Relaxed structures from a DFT study of CH4 adsorbed on α-cristobalite SiO2(101) with 2.4 OSiMe3 and 2.4 OH per nm²

They can include metastable forms and reference structures, such as a clean host or a free molecule. Learned potentials proposed many of the starting structures, and made any amorphous part.

A slab (C13H52O64Si36), relaxed in r2SCAN+rVV10 with the first 40 atoms held:
165
Lattice="12.8567 0 0 -2.0524 12.6918 0 0 0 29" pbc="T T F"
H 7.08 2.814 5
H 3.353 5.987 5
H -0.375 9.16 5
H 8.755 12.333 5
H 1.73 0.184 5.474
H 10.859 3.357 5.474
H 7.132 6.53 5.474
H 3.405 9.703 5.474
O 5.86 1.102 6.332
O 2.133 4.275 6.332
O 11.262 7.448 6.332
O 7.535 10.621 6.332
Si 6.589 2.542 6.355
Si 2.862 5.715 6.355
Si -0.866 8.888 6.355
Si 8.264 12.061 6.355
Si 2.254 0.294 6.843
O 9.267 0.518 6.773
Si 11.383 3.467 6.843
O 5.539 3.691 6.773
Si 7.656 6.64 6.843
O 1.812 6.864 6.773
Si 3.929 9.813 6.843
O 10.941 10.037 6.773
O 0 2.816 6.898
O 9.129 5.989 6.898
O 5.402 9.162 6.898
O 1.675 12.335 6.898
Si 5.232 0.017 7.345
O 2.383 1.84 7.29
Si 1.505 3.19 7.345
O 11.512 5.013 7.29
Si 10.634 6.363 7.345
O 7.785 8.186 7.29
Si 6.907 9.536 7.345
O 4.058 11.358 7.29
O 7.806 2.577 7.414
O 4.078 5.75 7.414
O 0.351 8.923 7.414
O 9.48 12.096 7.414
Si 9.104 1.722 7.834
Si 5.377 4.891 7.848
Si 1.649 8.068 7.839
O 10.41 2.671 7.866
O 6.681 5.845 7.866
O 2.957 9.015 7.866
Si 10.778 11.235 7.854
O -0.774 12.19 7.865
O 5.274 0.632 8.838
O 1.529 3.808 8.846
O 10.674 7.001 8.829
O 6.934 10.151 8.847
O 8.878 1.121 9.307
O 5.183 4.295 9.335
O 1.429 7.481 9.322
O 10.59 10.639 9.345
O 9.584 5.083 10.218
O 2.105 11.416 10.248
Si 4.827 0.194 10.325
O 0.472 1.898 10.277
Si 1.114 3.379 10.348
Si 10.238 6.561 10.318
O 5.859 8.236 10.262
Si 6.498 9.719 10.342
O 11.088 0.573 10.655
Si 9.594 1.167 10.748
O 3.626 6.924 10.679
O 7.365 3.761 10.753
Si 5.856 4.327 10.805
Si 2.132 7.523 10.771
O -0.116 10.098 10.81
Si -1.622 10.679 10.831
O 3.724 1.232 10.88
O 9.135 7.587 10.896
O 5.393 10.739 10.936
O 0.011 4.392 10.959
O 6.099 0.243 11.315
Si 12.546 0.894 11.279
O 9.693 2.681 11.316
O 2.394 3.433 11.33
Si 8.87 4.07 11.262
O 11.518 6.601 11.295
Si 5.096 7.229 11.275
O 7.757 9.765 11.347
Si 1.389 10.42 11.311
O 5.916 5.841 11.384
O 2.216 9.03 11.359
O -1.549 12.198 11.391
O 8.715 0.26 11.738
O 4.98 3.4 11.788
O 1.265 6.604 11.763
O 10.333 9.772 11.816
Si 5.308 12.077 11.848
Si 3.623 2.52 11.851
Si -0.095 5.737 11.857
Si 8.992 8.868 11.879
O 12.454 1.512 12.777
O 8.926 4.67 12.767
O 5.043 7.833 12.781
O 1.451 11.032 12.812
H 12.082 2.392 12.886
H 4.65 8.702 12.909
H 8.45 5.485 12.95
H 1.028 11.878 12.987
O 3.375 2.004 13.353
O -0.309 5.373 13.408
O 8.729 8.354 13.372
O 5.138 11.706 13.402
H -0.029 8.479 13.519
H 7.656 2.158 13.628
H 11.128 8.141 13.857
H 5.973 1.745 13.956
H 3.841 4.975 14.167
H -1.749 11.014 14.221
H -0.927 12.582 14.21
H 9.893 0.395 14.266
H 6.8 6.071 14.281
C -0.722 8.081 14.266
H 6.39 9.886 14.292
C 6.985 1.704 14.362
H 0.921 3.631 14.416
H 2.207 6.81 14.595
H 5.227 4.016 14.682
Si 5.458 12.649 14.747
Si -0.217 6.361 14.755
C -1.204 11.733 14.832
Si 3.172 2.679 14.865
C 4.183 4.245 14.905
Si 8.051 8.121 14.867
H 8.349 5.616 15.034
C 7.535 6.341 15.047
H 0.822 2.004 15.09
C 1.359 2.953 15.149
H -0.672 8.749 15.129
C 6.54 9.178 15.107
C 7.287 12.67 15.111
H 5.643 8.56 15.177
H -0.315 11.256 15.241
H 7.02 2.331 15.257
H 7.7 11.686 15.331
C 1.528 6.484 15.387
H -1.84 12.086 15.643
H 10.496 5.522 15.656
H 1.91 5.553 15.801
H 3.421 11.798 15.835
H 4.147 4.728 15.885
H 3.328 0.485 15.99
H 9.532 0.621 15.976
C 11.526 5.563 16.014
H 7.024 6.235 16.009
H 9.659 9.611 16.014
H 6.633 9.748 16.032
H 4.859 1.358 16.127
C 3.777 1.47 16.138
H 1.19 3.371 16.145
C 4.466 11.9 16.131
H 11.852 4.536 16.195
H 1.562 7.241 16.177
H 10.172 7.931 16.173
C 9.304 8.588 16.162
H 4.835 10.906 16.384
H 11.536 6.092 16.969
H 4.503 12.515 17.033
H 3.487 1.814 17.135
H 8.833 8.539 17.148

A slab (C13H52O64Si36), relaxed in r2SCAN+rVV10 with the first 40 atoms held:
165
Lattice="12.8567 0 0 -2.0524 12.6918 0 0 0 29" pbc="T T F"
H 7.08 2.814 5
H 3.353 5.987 5
H -0.375 9.16 5
H 8.755 12.333 5
H 1.73 0.184 5.474
H 10.859 3.357 5.474
H 7.132 6.53 5.474
H 3.405 9.703 5.474
O 5.86 1.102 6.332
O 2.133 4.275 6.332
O 11.262 7.448 6.332
O 7.535 10.621 6.332
Si 6.589 2.542 6.355
Si 2.862 5.715 6.355
Si -0.866 8.888 6.355
Si 8.264 12.061 6.355
Si 2.254 0.294 6.843
O 9.267 0.518 6.773
Si 11.383 3.467 6.843
O 5.539 3.691 6.773
Si 7.656 6.64 6.843
O 1.812 6.864 6.773
Si 3.929 9.813 6.843
O 10.941 10.037 6.773
O 0 2.816 6.898
O 9.129 5.989 6.898
O 5.402 9.162 6.898
O 1.675 12.335 6.898
Si 5.232 0.017 7.345
O 2.383 1.84 7.29
Si 1.505 3.19 7.345
O 11.512 5.013 7.29
Si 10.634 6.363 7.345
O 7.785 8.186 7.29
Si 6.907 9.536 7.345
O 4.058 11.358 7.29
O 7.806 2.577 7.414
O 4.078 5.75 7.414
O 0.351 8.923 7.414
O 9.48 12.096 7.414
Si 9.103 1.722 7.834
Si 5.376 4.891 7.848
Si 1.649 8.068 7.84
O 10.41 2.671 7.866
O 6.681 5.845 7.866
O 2.957 9.016 7.866
Si 10.778 11.235 7.854
O -0.774 12.19 7.865
O 5.276 0.631 8.838
O 1.528 3.808 8.846
O 10.675 7 8.829
O 6.932 10.15 8.847
O 8.878 1.122 9.308
O 5.181 4.295 9.335
O 1.43 7.481 9.323
O 10.589 10.638 9.344
O 9.601 5.074 10.22
Si 4.838 0.188 10.326
O 0.488 1.89 10.28
Si 1.123 3.374 10.35
Si 10.247 6.554 10.319
O 5.873 8.228 10.265
Si 6.506 9.713 10.344
O 2.121 11.408 10.252
O 11.095 0.578 10.643
Si 9.599 1.164 10.747
O 7.371 3.764 10.739
O 3.633 6.929 10.673
Si 5.86 4.323 10.802
Si 2.136 7.52 10.772
O -0.11 10.101 10.797
Si -1.619 10.675 10.828
O 3.732 1.221 10.885
O 9.142 7.575 10.9
O 5.398 10.725 10.948
O 0.018 4.38 10.969
O 6.114 0.24 11.31
Si 12.55 0.891 11.278
O 9.689 2.674 11.324
O 2.409 3.432 11.323
Si 8.872 4.066 11.26
O 11.532 6.598 11.29
Si 5.102 7.225 11.276
O 7.772 9.761 11.34
Si 1.392 10.418 11.311
O 5.915 5.834 11.389
O 2.213 9.024 11.368
O -1.551 12.191 11.396
O 8.73 0.244 11.735
O 4.993 3.387 11.786
O 1.277 6.591 11.762
O 10.345 9.759 11.814
Si 3.633 2.514 11.85
Si -0.086 5.73 11.859
Si 9.001 8.861 11.878
Si 5.318 12.07 11.85
O 12.45 1.509 12.774
O 8.917 4.669 12.764
O 5.045 7.829 12.782
O 1.439 11.033 12.811
H 12.077 2.39 12.879
H 8.446 5.489 12.94
H 4.655 8.7 12.909
H 1.028 11.888 12.974
O 3.377 2 13.351
O -0.306 5.373 13.41
O 8.733 8.348 13.37
O 5.144 11.71 13.407
H -0.014 8.466 13.502
H 7.657 2.161 13.621
H 11.143 8.153 13.86
H 5.976 1.745 13.959
H 9.903 0.394 14.25
H 3.843 4.965 14.18
H -1.739 10.943 14.184
H -0.909 12.509 14.245
H 6.803 6.077 14.298
C -0.704 8.084 14.26
H 6.408 9.895 14.295
C 6.99 1.709 14.36
H 0.919 3.617 14.417
H 2.213 6.799 14.604
H 5.227 4.002 14.692
Si 5.469 12.656 14.748
Si -0.213 6.362 14.756
C -1.397 11.741 14.842
Si 3.171 2.667 14.866
C 4.183 4.232 14.915
Si 8.063 8.125 14.87
H 8.359 5.62 15.036
H 0.825 1.984 15.075
C 1.356 2.934 15.146
C 7.545 6.346 15.057
H -0.636 8.761 15.115
C 6.554 9.184 15.108
C 7.3 12.681 15.103
H 5.655 8.569 15.176
H 7.028 2.34 15.252
H 7.712 11.698 15.332
H 10.606 12.19 15.349
C 1.531 6.474 15.393
H -0.701 11.334 15.574
H 10.493 5.533 15.653
H 1.907 5.539 15.804
H 4.147 4.711 15.897
H 3.443 11.796 15.85
H 3.344 0.456 15.951
H 9.551 0.641 15.959
C 11.523 5.57 16.012
H 7.044 6.238 16.024
H 9.67 9.623 16.005
H 6.647 9.752 16.035
C 3.774 1.446 16.128
H 4.858 1.35 16.133
H 1.182 3.343 16.145
C 4.488 11.909 16.14
H 11.844 4.542 16.194
H 1.567 7.227 16.186
H 10.194 7.946 16.161
C 9.322 8.598 16.157
H 4.866 10.921 16.4
H 11.534 6.099 16.968
H 4.524 12.531 17.038
H 3.461 1.763 17.126
H 8.859 8.546 17.146

A slab (C13H52O64Si36), relaxed in r2SCAN+rVV10 with the first 40 atoms held:
165
Lattice="12.8567 0 0 -2.0524 12.6918 0 0 0 29" pbc="T T F"
H 7.08 2.814 5
H 3.353 5.987 5
H -0.375 9.16 5
H 8.755 12.333 5
H 1.73 0.184 5.474
H 10.859 3.357 5.474
H 7.132 6.53 5.474
H 3.405 9.703 5.474
O 5.86 1.102 6.332
O 2.133 4.275 6.332
O 11.262 7.448 6.332
O 7.535 10.621 6.332
Si 6.589 2.542 6.355
Si 2.862 5.715 6.355
Si -0.866 8.888 6.355
Si 8.264 12.061 6.355
Si 2.254 0.294 6.843
O 9.267 0.518 6.773
Si 11.383 3.467 6.843
O 5.539 3.691 6.773
Si 7.656 6.64 6.843
O 1.812 6.864 6.773
Si 3.929 9.813 6.843
O 10.941 10.037 6.773
O 0 2.816 6.898
O 9.129 5.989 6.898
O 5.402 9.162 6.898
O 1.675 12.335 6.898
Si 5.232 0.017 7.345
O 2.383 1.84 7.29
Si 1.505 3.19 7.345
O 11.512 5.013 7.29
Si 10.634 6.363 7.345
O 7.785 8.186 7.29
Si 6.907 9.536 7.345
O 4.058 11.358 7.29
O 7.806 2.577 7.414
O 4.078 5.75 7.414
O 0.351 8.923 7.414
O 9.48 12.096 7.414
Si 9.104 1.721 7.84
Si 5.375 4.892 7.845
Si 1.648 8.07 7.835
O 10.41 2.671 7.866
O 6.682 5.843 7.866
O 2.958 9.015 7.865
Si 10.778 11.234 7.853
O -0.774 12.19 7.865
O 5.289 0.634 8.838
O 10.682 6.997 8.829
O 6.964 10.151 8.842
O 1.5 3.795 8.858
O 8.892 1.127 9.321
O 5.161 4.296 9.329
O 1.418 7.489 9.316
O 10.586 10.632 9.34
O 9.623 5.063 10.228
O 5.89 8.215 10.23
O 2.094 11.411 10.207
Si 4.83 0.181 10.317
O 0.464 1.9 10.331
Si 10.256 6.55 10.319
Si 6.518 9.701 10.326
Si 1.113 3.378 10.376
O 3.636 6.939 10.626
O 11.078 0.587 10.718
O 7.366 3.776 10.688
Si 9.576 1.165 10.781
Si 5.854 4.326 10.788
Si 2.144 7.535 10.752
O -0.115 10.08 10.792
Si -1.621 10.664 10.823
O 3.729 1.218 10.879
O 9.14 7.566 10.89
O 5.396 10.72 10.883
O 0.03 4.389 11.035
Si 5.1 7.23 11.244
O 6.086 0.2 11.33
Si 12.551 0.878 11.325
O 2.421 3.432 11.323
Si 8.849 4.077 11.257
O 11.536 6.607 11.296
Si 1.388 10.424 11.285
O 9.644 2.674 11.369
O 5.901 5.835 11.381
O 2.223 9.039 11.35
O 7.76 9.745 11.352
O -1.542 12.179 11.385
O 1.294 6.609 11.748
O 8.693 0.238 11.755
Si 3.644 2.512 11.845
O 5.008 3.378 11.777
O 10.335 9.755 11.807
Si 5.301 12.025 11.836
Si -0.075 5.764 11.886
Si 8.999 8.848 11.874
O 8.827 4.715 12.747
O 5.016 7.855 12.737
O 12.503 1.437 12.844
O 1.442 11.072 12.773
H 8.453 5.594 12.855
H 4.653 8.74 12.851
H 1.078 11.954 12.9
H 12.019 2.245 13.038
O 3.407 1.996 13.349
H 0.088 8.606 13.28
O 8.738 8.31 13.358
O 5.13 11.557 13.364
O -0.278 5.52 13.467
H 7.642 1.949 13.758
H 11.308 8.334 13.865
H 5.938 1.572 14.009
C -0.497 8.294 14.148
H 10.013 2.348 14.165
H 4.09 4.92 14.221
H 2.461 6.853 14.195
H 1.04 3.743 14.366
H 11.035 3.781 14.445
C 6.933 1.489 14.452
H 6.336 9.682 14.52
H 7.783 12.552 14.483
H 5.388 3.852 14.749
Si 0.042 6.605 14.707
Si 5.334 12.405 14.788
Si 3.233 2.669 14.865
C 10.483 2.972 14.922
H 7.343 5.867 14.87
Si 8.258 8.163 14.938
H -0.327 9.041 14.928
C 4.359 4.154 14.953
H 5.795 8.085 15.022
H 0.861 2.135 15.062
C 1.438 3.061 15.117
H 9.096 5.798 15.07
C 1.862 6.67 15.089
C 6.55 8.852 15.193
C 7.118 12.335 15.323
H 6.951 2.084 15.369
C 8.199 6.348 15.354
H 11.154 2.369 15.532
H 9.703 3.405 15.545
H 2.221 5.756 15.559
H 9.673 10.076 15.632
H 3.181 11.562 15.641
H 7.4 11.367 15.737
H 2.048 7.496 15.783
H 4.332 4.62 15.941
H 3.183 0.452 15.951
C 9.477 9.071 16.015
C 4.207 11.578 16.014
H 9.358 0.401 16.088
H 4.778 1.185 16.143
C 3.711 1.393 16.129
H 1.272 3.504 16.103
H 10.901 6.039 16.091
H 10.432 8.552 16.09
C -0.874 6.019 16.216
H 6.449 9.212 16.22
H 4.519 10.544 16.168
H 8.062 6.228 16.434
H -0.589 4.995 16.47
H 9.073 9.174 17.026
H 4.209 12.08 16.984
H 3.425 1.743 17.124
H -0.624 6.656 17.069

A slab (C13H52O64Si36), relaxed in r2SCAN+rVV10 with the first 40 atoms held:
165
Lattice="12.8567 0 0 -2.0524 12.6918 0 0 0 29" pbc="T T F"
H 7.08 2.814 5
H 3.353 5.987 5
H -0.375 9.16 5
H 8.755 12.333 5
H 1.73 0.184 5.474
H 10.859 3.357 5.474
H 7.132 6.53 5.474
H 3.405 9.703 5.474
O 5.86 1.102 6.332
O 2.133 4.275 6.332
O 11.262 7.448 6.332
O 7.535 10.621 6.332
Si 6.589 2.542 6.355
Si 2.862 5.715 6.355
Si -0.866 8.888 6.355
Si 8.264 12.061 6.355
Si 2.254 0.294 6.843
O 9.267 0.518 6.773
Si 11.383 3.467 6.843
O 5.539 3.691 6.773
Si 7.656 6.64 6.843
O 1.812 6.864 6.773
Si 3.929 9.813 6.843
O 10.941 10.037 6.773
O 0 2.816 6.898
O 9.129 5.989 6.898
O 5.402 9.162 6.898
O 1.675 12.335 6.898
Si 5.232 0.017 7.345
O 2.383 1.84 7.29
Si 1.505 3.19 7.345
O 11.512 5.013 7.29
Si 10.634 6.363 7.345
O 7.785 8.186 7.29
Si 6.907 9.536 7.345
O 4.058 11.358 7.29
O 7.806 2.577 7.414
O 4.078 5.75 7.414
O 0.351 8.923 7.414
O 9.48 12.096 7.414
Si 9.104 1.722 7.834
Si 5.376 4.891 7.847
Si 1.649 8.068 7.839
O 10.41 2.671 7.866
O 6.681 5.845 7.866
O 2.957 9.016 7.866
Si 10.778 11.235 7.854
O -0.774 12.19 7.865
O 5.277 0.631 8.838
O 1.527 3.808 8.847
O 10.674 7.001 8.829
O 6.934 10.15 8.847
O 8.878 1.121 9.308
O 5.181 4.294 9.334
O 1.43 7.482 9.322
O 10.589 10.64 9.345
O 9.596 5.075 10.218
O 2.118 11.407 10.247
Si 4.835 0.187 10.325
O 0.483 1.889 10.278
Si 10.245 6.555 10.318
O 5.872 8.229 10.266
Si 6.506 9.714 10.343
Si 1.12 3.372 10.35
O 11.093 0.575 10.648
Si 9.597 1.164 10.748
O 7.37 3.762 10.741
O 3.632 6.929 10.673
Si 5.859 4.323 10.802
Si 2.136 7.521 10.771
O -0.112 10.1 10.799
Si -1.619 10.677 10.828
O 3.729 1.219 10.883
O 9.141 7.576 10.902
O 5.398 10.728 10.943
O 0.016 4.379 10.972
O 6.109 0.238 11.313
Si 12.549 0.891 11.28
O 9.69 2.676 11.321
O 2.405 3.428 11.325
Si 8.872 4.067 11.259
O 11.53 6.597 11.289
Si 5.101 7.225 11.277
O 7.769 9.762 11.343
Si 1.391 10.418 11.31
O 5.914 5.834 11.388
O 2.212 9.024 11.368
O -1.551 12.192 11.398
O 8.724 0.249 11.736
Si 3.631 2.512 11.849
O 4.99 3.387 11.784
O 1.276 6.591 11.759
O 10.344 9.761 11.813
Si 5.315 12.069 11.85
Si -0.088 5.731 11.859
Si 9 8.863 11.879
O 12.451 1.515 12.774
O 8.919 4.67 12.763
O 5.044 7.827 12.783
O 1.441 11.036 12.808
H 12.076 2.395 12.875
H 8.446 5.488 12.94
H 4.656 8.698 12.912
H 1.04 11.896 12.968
O 3.382 1.997 13.352
O -0.306 5.383 13.413
O 8.735 8.354 13.373
O 5.143 11.703 13.405
H -0.01 8.478 13.475
H 7.668 2.152 13.626
H 11.154 8.166 13.861
H 5.986 1.74 13.962
H 3.87 4.964 14.173
C -0.687 8.102 14.247
H -1.634 10.934 14.173
H 9.904 0.386 14.253
H 6.83 6.068 14.324
H 6.391 9.876 14.306
H -0.837 12.516 14.297
C 7 1.7 14.364
H 0.935 3.631 14.412
H 2.236 6.812 14.554
H 5.247 3.992 14.688
Si -0.189 6.384 14.749
Si 5.471 12.644 14.748
C -1.412 11.766 14.839
Si 3.182 2.672 14.864
C 4.205 4.23 14.91
Si 8.075 8.13 14.877
H 8.401 5.627 15.039
H 0.831 2.003 15.081
C 1.369 2.951 15.145
C 7.58 6.345 15.073
H -0.607 8.786 15.096
C 6.55 9.167 15.118
C 7.303 12.658 15.1
H 5.661 8.538 15.187
H 10.516 12.225 15.174
H 7.038 2.328 15.258
H 7.712 11.669 15.307
C 1.565 6.497 15.357
H 10.53 5.571 15.691
H -0.843 11.406 15.695
H 1.944 5.564 15.77
H 3.44 11.794 15.847
H 4.171 4.711 15.89
H 3.345 0.463 15.958
H 9.56 0.599 15.968
C 11.566 5.61 16.032
H 7.094 6.233 16.047
H 6.636 9.734 16.046
H 9.664 9.656 15.996
H 4.863 1.35 16.133
C 3.78 1.45 16.13
H 1.199 3.368 16.142
H 1.617 7.257 16.142
C 4.487 11.899 16.138
H 11.887 4.583 16.223
H 10.215 7.989 16.157
C 9.333 8.626 16.154
H 4.858 10.907 16.394
H 11.593 6.153 16.979
H 4.526 12.517 17.038
H 3.471 1.775 17.127
H 8.877 8.572 17.147

A slab (C12H48O64Si36), relaxed in r2SCAN+rVV10 with the first 40 atoms held:
160
Lattice="12.8567 0 0 -2.0524 12.6918 0 0 0 29" pbc="T T F"
H 7.08 2.814 5
H 3.353 5.987 5
H -0.375 9.16 5
H 8.755 12.333 5
H 1.73 0.184 5.474
H 10.859 3.357 5.474
H 7.132 6.53 5.474
H 3.405 9.703 5.474
O 5.86 1.102 6.332
O 2.133 4.275 6.332
O 11.262 7.448 6.332
O 7.535 10.621 6.332
Si 6.589 2.542 6.355
Si 2.862 5.715 6.355
Si -0.866 8.888 6.355
Si 8.264 12.061 6.355
Si 2.254 0.294 6.843
O 9.267 0.518 6.773
Si 11.383 3.467 6.843
O 5.539 3.691 6.773
Si 7.656 6.64 6.843
O 1.812 6.864 6.773
Si 3.929 9.813 6.843
O 10.941 10.037 6.773
O 0 2.816 6.898
O 9.129 5.989 6.898
O 5.402 9.162 6.898
O 1.675 12.335 6.898
Si 5.232 0.017 7.345
O 2.383 1.84 7.29
Si 1.505 3.19 7.345
O 11.512 5.013 7.29
Si 10.634 6.363 7.345
O 7.785 8.186 7.29
Si 6.907 9.536 7.345
O 4.058 11.358 7.29
O 7.806 2.577 7.414
O 4.078 5.75 7.414
O 0.351 8.923 7.414
O 9.48 12.096 7.414
Si 9.104 1.722 7.834
Si 5.377 4.891 7.847
Si 1.649 8.069 7.839
O 10.411 2.671 7.866
O 6.681 5.845 7.866
O 2.957 9.015 7.865
Si 10.778 11.235 7.854
O -0.774 12.19 7.865
O 5.28 0.634 8.836
O 10.676 7.001 8.828
O 6.935 10.15 8.847
O 1.522 3.801 8.85
O 8.88 1.123 9.309
O 5.181 4.295 9.334
O 1.431 7.486 9.324
O 10.586 10.639 9.344
O 9.606 5.068 10.215
O 2.119 11.407 10.238
Si 4.838 0.186 10.321
O 0.487 1.886 10.299
Si 10.247 6.55 10.316
O 5.874 8.226 10.26
Si 6.507 9.71 10.342
Si 1.122 3.371 10.357
O 11.094 0.576 10.65
Si 9.598 1.162 10.75
O 7.373 3.766 10.735
O 3.631 6.935 10.675
Si 5.862 4.324 10.8
Si 2.135 7.526 10.774
O -0.111 10.097 10.789
Si -1.621 10.668 10.828
O 3.731 1.217 10.882
O 9.136 7.566 10.897
O 5.399 10.722 10.944
O 0.021 4.379 10.983
O 6.109 0.233 11.312
Si 12.548 0.882 11.291
O 9.686 2.672 11.33
O 2.413 3.43 11.325
Si 8.874 4.067 11.258
O 11.531 6.597 11.289
Si 5.102 7.227 11.275
O 7.771 9.756 11.341
Si 1.388 10.423 11.303
O 5.912 5.834 11.389
O 2.208 9.03 11.374
O -1.555 12.181 11.405
O 8.725 0.244 11.736
Si 3.637 2.511 11.847
O 4.997 3.383 11.782
O 1.277 6.595 11.762
O 10.345 9.747 11.809
Si 5.316 12.065 11.849
Si -0.087 5.734 11.864
Si 8.999 8.852 11.875
O 12.445 1.487 12.793
O 8.916 4.677 12.759
O 5.05 7.833 12.78
O 1.428 11.061 12.795
H 12.068 2.364 12.906
H 8.46 5.507 12.926
H 4.667 8.707 12.906
H 1.08 11.95 12.923
O 3.391 1.993 13.349
O -0.308 5.398 13.42
O 8.73 8.335 13.365
O 5.141 11.699 13.404
H 0.006 8.481 13.455
H 7.657 2.145 13.622
H 11.168 8.197 13.852
H 5.973 1.738 13.955
H 3.852 4.964 14.163
C -0.672 8.126 14.236
H 9.893 0.377 14.271
H 6.403 9.883 14.314
C 6.986 1.696 14.36
H 0.921 3.607 14.403
H 6.833 6.06 14.359
H 2.241 6.809 14.57
H 5.234 4.001 14.685
Si 5.457 12.642 14.75
Si -0.191 6.405 14.751
Si 3.179 2.668 14.859
C 4.189 4.234 14.904
Si 8.079 8.128 14.875
H 0.841 1.965 15.043
H 8.413 5.626 15.05
C 1.361 2.922 15.129
C 7.593 6.343 15.094
H -0.581 8.822 15.074
C 6.551 9.16 15.115
C 7.284 12.663 15.119
H 5.661 8.531 15.162
H 7.024 2.328 15.252
H 7.692 11.679 15.349
C 1.562 6.495 15.367
H 10.522 5.603 15.694
H 1.924 5.553 15.772
H 3.42 11.783 15.835
H 4.151 4.718 15.883
H 3.34 0.47 15.977
H 9.53 0.621 15.977
C 11.558 5.64 16.034
H 9.665 9.681 15.957
H 4.863 1.35 16.128
C 3.78 1.458 16.132
H 1.173 3.319 16.131
H 7.123 6.237 16.077
H 10.23 8.021 16.14
C 9.344 8.651 16.136
H 6.626 9.712 16.054
C 4.465 11.89 16.131
H 11.877 4.613 16.227
H 1.621 7.246 16.16
H 4.838 10.897 16.383
H 11.588 6.184 16.981
H 4.498 12.503 17.035
H 3.482 1.795 17.128
H 8.897 8.611 17.133
